Relaxed structures from a DFT study of Al(N(CH3)3) adsorbed on Rh(111) precovered with 9.9 AlCl per nm²

They can include metastable forms and reference structures, such as a clean host or a free molecule. Learned potentials proposed many of the starting structures, and made any amorphous part.

A slab (Al11C3Cl10H9NRh64), relaxed in rev-vdW-DF2 with the first 32 atoms held:
98
Lattice="10.7803 0 0 -5.3901 9.336 0 0 0 27.5" pbc="T T F"
Rh 0 1.556 6
Rh 2.695 1.556 6
Rh 5.39 1.556 6
Rh 8.085 1.556 6
Rh -1.347 3.89 6
Rh 1.347 3.89 6
Rh 4.043 3.89 6
Rh 6.738 3.89 6
Rh -2.695 6.224 6
Rh 0 6.224 6
Rh 2.695 6.224 6
Rh 5.39 6.224 6
Rh -4.043 8.558 6
Rh -1.348 8.558 6
Rh 1.348 8.558 6
Rh 4.043 8.558 6
Rh 1.347 0.778 8.2
Rh 4.043 0.778 8.2
Rh 6.738 0.778 8.2
Rh 9.433 0.778 8.2
Rh 0 3.112 8.2
Rh 2.695 3.112 8.2
Rh 5.39 3.112 8.2
Rh 8.085 3.112 8.2
Rh -1.347 5.446 8.2
Rh 1.347 5.446 8.2
Rh 4.043 5.446 8.2
Rh 6.738 5.446 8.2
Rh -2.695 7.78 8.2
Rh 0 7.78 8.2
Rh 2.695 7.78 8.2
Rh 5.39 7.78 8.2
Rh -0.01 4.681 10.343
Rh -0.004 0.006 10.382
Rh 2.693 0.003 10.412
Rh 1.348 2.335 10.37
Rh 4.042 2.334 10.409
Rh 6.729 2.328 10.366
Rh 9.427 2.324 10.35
Rh 2.691 4.682 10.373
Rh 5.38 4.681 10.386
Rh 8.084 4.664 10.355
Rh -1.363 7.011 10.377
Rh 1.36 7.013 10.382
Rh 4.043 7.01 10.423
Rh 6.732 7 10.377
Rh -0.009 9.332 10.412
Rh 2.703 9.326 10.395
Rh -0.011 1.62 12.537
Rh -2.693 6.183 12.548
Rh -0.009 6.259 12.541
Rh 5.387 1.548 12.584
Rh 8.068 1.575 12.561
Rh -1.37 3.874 12.567
Rh 1.323 3.911 12.563
Rh 4.016 3.898 12.641
Rh 6.747 3.864 12.594
Rh 2.667 6.218 12.614
Rh -4.022 8.548 12.596
Rh 2.677 1.576 12.693
Rh 5.429 6.201 12.669
Rh 1.335 8.557 12.672
Rh 4.066 8.574 12.79
Rh -1.347 8.538 12.878
Al 0.262 0.262 14.427
Al -0.067 4.707 14.381
Al 7.962 0.09 14.542
Al 8.145 3.209 14.531
Al 2.521 3.289 14.496
Al 5.454 4.33 14.534
Al -2.954 7.515 14.497
Al 3.992 6.845 14.557
Al 0.192 7.623 14.619
Al 4.06 0.908 14.662
Cl 5.285 2.616 16.036
Cl 8.238 1.559 16.218
Cl -2.628 4.578 16.281
Cl 5.096 5.716 16.312
Cl 0.294 5.847 16.267
Cl 2.946 7.808 16.34
Cl 0.078 8.907 16.573
Cl 0.328 0.619 16.737
Cl 2.166 3.351 16.727
Al 2.635 0.652 16.768
Cl -2.949 7.587 16.792
H 5.024 1.349 18.616
H 3.908 2.743 18.629
N 2.97 0.839 18.845
H -1.216 8.425 18.984
C 4.121 1.766 19.076
H 1.5 2.36 19.095
H 0.932 0.699 19.438
H -2.937 8.189 19.415
C 1.773 1.395 19.538
C -2.083 8.871 19.488
H 4.275 1.875 20.162
H -1.846 9.051 20.549
H 2.008 1.534 20.606

A slab (Al11C3Cl10H9NRh64), relaxed in rev-vdW-DF2 with the first 32 atoms held:
98
Lattice="10.7803 0 0 -5.3901 9.336 0 0 0 27.5" pbc="T T F"
Rh 0 1.556 6
Rh 2.695 1.556 6
Rh 5.39 1.556 6
Rh 8.085 1.556 6
Rh -1.347 3.89 6
Rh 1.347 3.89 6
Rh 4.043 3.89 6
Rh 6.738 3.89 6
Rh -2.695 6.224 6
Rh 0 6.224 6
Rh 2.695 6.224 6
Rh 5.39 6.224 6
Rh -4.043 8.558 6
Rh -1.348 8.558 6
Rh 1.348 8.558 6
Rh 4.043 8.558 6
Rh 1.347 0.778 8.2
Rh 4.043 0.778 8.2
Rh 6.738 0.778 8.2
Rh 9.433 0.778 8.2
Rh 0 3.112 8.2
Rh 2.695 3.112 8.2
Rh 5.39 3.112 8.2
Rh 8.085 3.112 8.2
Rh -1.347 5.446 8.2
Rh 1.347 5.446 8.2
Rh 4.043 5.446 8.2
Rh 6.738 5.446 8.2
Rh -2.695 7.78 8.2
Rh 0 7.78 8.2
Rh 2.695 7.78 8.2
Rh 5.39 7.78 8.2
Rh 5.388 0.003 10.379
Rh -1.342 2.325 10.363
Rh 1.326 2.341 10.365
Rh 4.042 2.344 10.371
Rh 6.735 2.33 10.365
Rh -2.693 4.682 10.369
Rh -0.003 4.674 10.362
Rh 2.687 4.683 10.367
Rh 5.382 4.694 10.396
Rh -1.354 6.993 10.364
Rh 1.356 7.008 10.377
Rh 4.051 7.01 10.433
Rh 6.733 7 10.413
Rh -2.718 9.329 10.376
Rh 2.712 9.321 10.388
Rh 5.39 9.33 10.412
Rh 2.68 1.594 12.536
Rh -0.01 1.607 12.578
Rh 5.377 1.568 12.553
Rh 8.068 1.563 12.554
Rh -1.358 3.884 12.596
Rh 1.341 3.908 12.639
Rh 4.012 3.896 12.607
Rh 6.732 3.861 12.559
Rh -2.656 6.197 12.588
Rh 0.003 6.239 12.61
Rh 2.662 6.213 12.564
Rh -1.334 8.552 12.566
Rh 1.323 8.566 12.633
Rh -4.018 8.545 12.73
Rh 4.03 8.549 12.827
Rh 5.407 6.174 12.862
Al 7.871 0.097 14.544
Al 0.08 0.242 14.514
Al 3.017 0.222 14.452
Al 2.616 3.055 14.497
Al 8.149 3.123 14.472
Al -0.046 4.7 14.475
Al -0.06 7.77 14.489
Al 5.393 4.124 14.596
Al 3.79 6.724 14.615
Al -3.773 6.85 14.59
Cl 5.058 2.088 15.65
Cl 7.272 4.519 16.087
Cl 8.112 1.625 16.254
Cl 2.739 7.839 16.323
Cl 4.234 5.216 16.351
Cl -0.305 4.837 16.61
Cl -0.336 8.194 16.641
Cl 2.149 2.84 16.742
Al 2.31 0.348 16.844
Cl 0.03 0.5 16.882
Cl -3.553 7.315 16.898
H 4.925 0.79 18.438
H 3.971 2.295 18.536
N 2.853 0.504 18.848
C 4.115 1.301 18.972
H -1.537 7.96 18.957
H 1.592 2.192 19.185
H -3.239 7.938 19.5
C -2.308 8.516 19.501
H 0.855 0.61 19.575
C 1.778 1.202 19.615
H 4.37 1.393 20.04
H -1.982 8.688 20.539
H 2.101 1.309 20.663

A slab (Al11C3Cl10H9NRh64), relaxed in rev-vdW-DF2 with the first 32 atoms held:
98
Lattice="10.7803 0 0 -5.3901 9.336 0 0 0 27.5" pbc="T T F"
Rh 0 1.556 6
Rh 2.695 1.556 6
Rh 5.39 1.556 6
Rh 8.085 1.556 6
Rh -1.347 3.89 6
Rh 1.347 3.89 6
Rh 4.043 3.89 6
Rh 6.738 3.89 6
Rh -2.695 6.224 6
Rh 0 6.224 6
Rh 2.695 6.224 6
Rh 5.39 6.224 6
Rh -4.043 8.558 6
Rh -1.348 8.558 6
Rh 1.348 8.558 6
Rh 4.043 8.558 6
Rh 1.347 0.778 8.2
Rh 4.043 0.778 8.2
Rh 6.738 0.778 8.2
Rh 9.433 0.778 8.2
Rh 0 3.112 8.2
Rh 2.695 3.112 8.2
Rh 5.39 3.112 8.2
Rh 8.085 3.112 8.2
Rh -1.347 5.446 8.2
Rh 1.347 5.446 8.2
Rh 4.043 5.446 8.2
Rh 6.738 5.446 8.2
Rh -2.695 7.78 8.2
Rh 0 7.78 8.2
Rh 2.695 7.78 8.2
Rh 5.39 7.78 8.2
Rh 9.412 2.339 10.347
Rh 8.072 4.671 10.346
Rh 8.074 0.003 10.372
Rh 1.331 2.337 10.354
Rh 4.041 2.326 10.375
Rh 6.722 2.328 10.383
Rh 0.014 4.678 10.377
Rh 2.693 4.689 10.386
Rh 5.375 4.686 10.38
Rh -4.035 7.008 10.419
Rh -1.347 7.007 10.398
Rh 1.37 7.005 10.389
Rh 4.069 6.995 10.386
Rh -5.382 9.32 10.373
Rh -2.71 9.321 10.388
Rh 0.002 9.328 10.415
Rh 2.668 1.528 12.516
Rh -0.071 1.576 12.472
Rh 3.99 8.597 12.523
Rh 5.347 1.544 12.583
Rh 4.015 3.848 12.594
Rh -1.372 3.902 12.565
Rh 6.743 3.873 12.558
Rh -2.627 6.193 12.552
Rh 0.037 6.253 12.587
Rh 8.049 1.555 12.666
Rh 1.33 3.858 12.711
Rh 2.722 6.289 12.668
Rh -1.321 8.514 12.716
Rh 1.342 8.568 12.714
Rh 5.481 6.243 12.763
Rh -4.589 8.932 14.135
Al 9.388 0.715 14.52
Al 1.221 2.09 14.499
Al 8.037 3.235 14.472
Al 5.422 4.338 14.47
Al -0.191 4.684 14.493
Al 2.694 4.72 14.498
Al 4.196 7.231 14.532
Al 3.093 0.258 14.562
Al -3.557 6.843 14.636
Al 0.055 7.889 14.72
H 6.887 0.844 15.722
H 5.222 1.4 15.88
Cl 2.94 1.892 16.138
Cl 0.058 3.05 16.148
Cl -0.747 6.151 16.072
C 6.022 0.862 16.389
Cl 5.041 4.061 16.543
Cl 2.128 5.13 16.532
Cl 7.971 3.614 16.574
Al -4.866 8.679 16.55
Cl 9.146 0.699 16.731
N 0.222 8.805 16.678
Cl 4.271 7.089 16.815
Cl -3.538 6.666 16.896
H 2.191 8.078 16.942
H -1.916 8.919 16.943
H 6.275 1.395 17.318
C 1.272 8.169 17.512
C -1.002 8.802 17.529
H 0.94 7.177 17.831
H -1.079 7.853 18.067
H 4.44 0.296 18.251
H 1.463 8.799 18.397
Cl 1.108 0.161 18.45

A slab (Al11C3Cl10H9NRh64), relaxed in rev-vdW-DF2 with the first 32 atoms held:
98
Lattice="10.7803 0 0 -5.3901 9.336 0 0 0 27.5" pbc="T T F"
Rh 0 1.556 6
Rh 2.695 1.556 6
Rh 5.39 1.556 6
Rh 8.085 1.556 6
Rh -1.347 3.89 6
Rh 1.347 3.89 6
Rh 4.043 3.89 6
Rh 6.738 3.89 6
Rh -2.695 6.224 6
Rh 0 6.224 6
Rh 2.695 6.224 6
Rh 5.39 6.224 6
Rh -4.043 8.558 6
Rh -1.348 8.558 6
Rh 1.348 8.558 6
Rh 4.043 8.558 6
Rh 1.347 0.778 8.2
Rh 4.043 0.778 8.2
Rh 6.738 0.778 8.2
Rh 9.433 0.778 8.2
Rh 0 3.112 8.2
Rh 2.695 3.112 8.2
Rh 5.39 3.112 8.2
Rh 8.085 3.112 8.2
Rh -1.347 5.446 8.2
Rh 1.347 5.446 8.2
Rh 4.043 5.446 8.2
Rh 6.738 5.446 8.2
Rh -2.695 7.78 8.2
Rh 0 7.78 8.2
Rh 2.695 7.78 8.2
Rh 5.39 7.78 8.2
Rh 5.388 0.003 10.379
Rh -1.342 2.325 10.363
Rh 1.326 2.341 10.364
Rh 4.042 2.344 10.371
Rh 6.735 2.33 10.365
Rh -2.693 4.682 10.369
Rh -0.003 4.674 10.362
Rh 2.688 4.683 10.368
Rh 5.382 4.694 10.396
Rh -1.354 6.993 10.364
Rh 1.356 7.008 10.378
Rh 4.051 7.01 10.433
Rh 6.732 7 10.413
Rh -2.718 9.329 10.376
Rh 2.712 9.321 10.389
Rh 5.39 9.33 10.412
Rh 2.68 1.594 12.536
Rh -0.01 1.607 12.578
Rh 5.377 1.568 12.553
Rh 8.068 1.563 12.554
Rh -1.359 3.884 12.596
Rh 1.34 3.908 12.638
Rh 4.011 3.896 12.607
Rh 6.732 3.861 12.559
Rh -2.656 6.198 12.588
Rh 0.003 6.239 12.61
Rh 2.662 6.213 12.564
Rh -1.334 8.552 12.566
Rh 1.323 8.566 12.633
Rh -4.018 8.544 12.731
Rh 4.031 8.549 12.827
Rh 5.407 6.174 12.862
Al 7.872 0.097 14.545
Al 0.081 0.242 14.514
Al 3.016 0.221 14.452
Al 2.613 3.057 14.496
Al 8.149 3.124 14.472
Al -0.046 4.7 14.475
Al -0.061 7.77 14.489
Al 5.393 4.124 14.596
Al 3.79 6.725 14.615
Al -3.774 6.848 14.591
Cl 5.06 2.09 15.651
Cl 7.273 4.523 16.086
Cl 8.109 1.627 16.254
Cl 2.741 7.84 16.324
Cl 4.236 5.218 16.351
Cl -0.304 4.835 16.61
Cl -0.335 8.192 16.642
Cl 2.154 2.842 16.743
Al 2.311 0.352 16.845
Cl 0.029 0.508 16.881
Cl -3.559 7.319 16.898
H 4.923 0.784 18.432
H 3.978 2.294 18.539
N 2.852 0.507 18.849
C 4.119 1.298 18.971
H -1.547 7.958 18.954
H 1.6 2.202 19.19
H -3.248 7.945 19.505
C -2.314 8.518 19.501
H 0.856 0.623 19.578
C 1.781 1.21 19.618
H 4.378 1.384 20.039
H -1.983 8.688 20.538
H 2.106 1.314 20.666

A slab (Al11C3Cl10H9NRh64), relaxed in rev-vdW-DF2 with the first 32 atoms held:
98
Lattice="10.7803 0 0 -5.3901 9.336 0 0 0 27.5" pbc="T T F"
Rh 0 1.556 6
Rh 2.695 1.556 6
Rh 5.39 1.556 6
Rh 8.085 1.556 6
Rh -1.347 3.89 6
Rh 1.347 3.89 6
Rh 4.043 3.89 6
Rh 6.738 3.89 6
Rh -2.695 6.224 6
Rh 0 6.224 6
Rh 2.695 6.224 6
Rh 5.39 6.224 6
Rh -4.043 8.558 6
Rh -1.348 8.558 6
Rh 1.348 8.558 6
Rh 4.043 8.558 6
Rh 1.347 0.778 8.2
Rh 4.043 0.778 8.2
Rh 6.738 0.778 8.2
Rh 9.433 0.778 8.2
Rh 0 3.112 8.2
Rh 2.695 3.112 8.2
Rh 5.39 3.112 8.2
Rh 8.085 3.112 8.2
Rh -1.347 5.446 8.2
Rh 1.347 5.446 8.2
Rh 4.043 5.446 8.2
Rh 6.738 5.446 8.2
Rh -2.695 7.78 8.2
Rh 0 7.78 8.2
Rh 2.695 7.78 8.2
Rh 5.39 7.78 8.2
Rh 8.059 0.012 10.368
Rh 1.334 2.32 10.371
Rh 4.042 2.304 10.372
Rh 6.721 2.341 10.404
Rh 9.415 2.342 10.362
Rh -2.697 4.673 10.352
Rh 0.022 4.676 10.385
Rh 2.684 4.669 10.371
Rh 5.383 4.681 10.371
Rh -4.039 7.017 10.403
Rh -1.345 7.013 10.395
Rh 1.368 7.006 10.402
Rh 4.053 6.994 10.364
Rh -2.709 9.324 10.401
Rh 0.011 9.324 10.402
Rh 5.395 9.32 10.367
Rh -0.082 1.538 12.497
Rh 4.047 3.854 12.516
Rh 3.962 8.577 12.485
Rh 2.664 1.51 12.575
Rh 5.356 1.517 12.637
Rh -1.346 3.94 12.573
Rh 6.749 3.95 12.632
Rh -2.659 6.234 12.551
Rh 2.703 6.22 12.65
Rh 5.423 6.236 12.635
Rh 0.028 6.253 12.599
Rh 8.048 1.57 12.664
Rh 1.345 3.823 12.745
Rh -1.305 8.526 12.676
Rh 1.34 8.555 12.775
Rh -4.711 8.738 14.182
Al 5.374 3.151 14.424
Al 9.292 0.618 14.523
Al 1.117 2.014 14.531
Al 8.176 3.232 14.475
Al 2.868 4.594 14.499
Al -0.053 4.763 14.541
Al 4.072 7.154 14.46
Al 2.943 0.085 14.557
Al 6.967 6.511 14.649
Al -0.051 7.818 14.736
Cl -1.288 6.076 15.929
H 6.626 0.727 16.113
Cl -0.291 3.008 16.107
H 4.911 1.195 16.237
Cl 4.451 4.01 16.227
Cl 1.608 5.291 16.231
Cl 2.556 1.674 16.33
Cl 7.409 3.314 16.495
Al 5.73 8.442 16.578
Cl 8.95 0.583 16.725
C 5.728 0.661 16.729
Cl 3.906 6.991 16.737
H -2.181 8.595 16.902
N -0.032 8.577 16.902
Cl 6.791 6.321 16.954
H 1.95 8.055 17.449
C -1.343 8.496 17.6
H 5.919 1.138 17.705
C 0.941 7.972 17.845
H 0.686 6.921 18.016
H -1.448 7.528 18.099
H -1.419 9.304 18.345
Cl -4.583 9.157 18.554
H 0.887 8.517 18.804

A slab (Al10Cl10Rh64), relaxed in rev-vdW-DF2 with the first 32 atoms held:
84
Lattice="10.7803 0 0 -5.3901 9.336 0 0 0 27.5" pbc="T T F"
Rh 0 1.556 6
Rh 2.695 1.556 6
Rh 5.39 1.556 6
Rh 8.085 1.556 6
Rh -1.347 3.89 6
Rh 1.347 3.89 6
Rh 4.043 3.89 6
Rh 6.738 3.89 6
Rh -2.695 6.224 6
Rh 0 6.224 6
Rh 2.695 6.224 6
Rh 5.39 6.224 6
Rh -4.043 8.558 6
Rh -1.348 8.558 6
Rh 1.348 8.558 6
Rh 4.043 8.558 6
Rh 1.347 0.778 8.2
Rh 4.043 0.778 8.2
Rh 6.738 0.778 8.2
Rh 9.433 0.778 8.2
Rh 0 3.112 8.2
Rh 2.695 3.112 8.2
Rh 5.39 3.112 8.2
Rh 8.085 3.112 8.2
Rh -1.347 5.446 8.2
Rh 1.347 5.446 8.2
Rh 4.043 5.446 8.2
Rh 6.738 5.446 8.2
Rh -2.695 7.78 8.2
Rh 0 7.78 8.2
Rh 2.695 7.78 8.2
Rh 5.39 7.78 8.2
Rh 9.426 2.336 10.347
Rh 2.694 0.005 10.412
Rh 5.371 0.002 10.396
Rh 10.765 0.005 10.378
Rh 1.36 2.328 10.376
Rh 4.039 2.331 10.414
Rh 6.732 2.332 10.357
Rh -0.009 4.672 10.364
Rh 2.702 4.67 10.365
Rh 5.385 4.69 10.384
Rh 8.084 4.656 10.372
Rh -1.352 7.005 10.39
Rh 1.356 7.013 10.373
Rh 4.042 7.012 10.421
Rh 6.734 6.999 10.379
Rh 2.696 9.324 10.396
Rh -0.018 1.614 12.5
Rh 8.069 1.587 12.54
Rh -2.693 6.182 12.531
Rh 5.395 1.554 12.573
Rh 1.341 3.896 12.554
Rh 4.04 3.917 12.628
Rh 6.722 3.868 12.588
Rh 0.01 6.228 12.585
Rh 2.66 6.213 12.568
Rh -4.052 8.571 12.561
Rh 1.299 8.552 12.628
Rh -1.356 3.878 12.667
Rh 5.424 6.226 12.737
Rh -1.375 8.517 12.833
Rh 2.649 1.554 12.85
Rh 4.06 8.602 12.857
Al 7.876 0.145 14.5
Al 0.367 0.362 14.49
Al 8.062 3.119 14.53
Al 2.656 3.319 14.533
Al 0.007 4.666 14.507
Al -3.061 7.488 14.478
Al 4.235 0.935 14.6
Al 5.526 4.569 14.611
Al 3.827 6.898 14.555
Al 0.109 7.616 14.65
Cl 4.437 2.815 16.131
Cl 2.101 7.645 16.13
Cl 7.296 4.507 16.183
Cl -0.793 6.059 16.173
Cl 7.755 1.508 16.255
Cl 1.489 4.057 16.28
Cl 4.548 5.896 16.405
Cl -0.58 9.153 16.445
Cl 0.142 1.123 16.473
Cl -3.56 7.781 16.528
